Relaxed crystal structures

Ga5Ge (Cmmm), relaxed in r2SCAN:
{"group": "Cmmm", "cell": {"a": 3.874, "b": 11.59, "c": 4.865}, "sites": [["Ga", "2a", 0, 0, 0], ["Ga", "4i", 0, 0.3333, 0], ["Ga", "4j", 0, 0.1667, 0.5], ["Ge", "2c", 0.5, 0, 0.5]]}

Zr5Re (C2/m), relaxed in r2SCAN:
{"group": "C2/m", "cell": {"a": 11.097, "b": 3.351, "c": 7.4, "beta": 110.19}, "sites": [["Zr", "2a", 0, 0, 0], ["Zr", "4i", 0.3361, 0, 0.194], ["Zr", "4i", 0.3548, 0, 0.6428], ["Re", "2c", 0, 0, 0.5]]}

FeSi2 (Fm-3m), relaxed in r2SCAN:
{"group": "Fm-3m", "cell": {"a": 5.365}, "sites": [["Fe", "4a", 0, 0, 0], ["Si", "8c", 0.25, 0.25, 0.25]]}
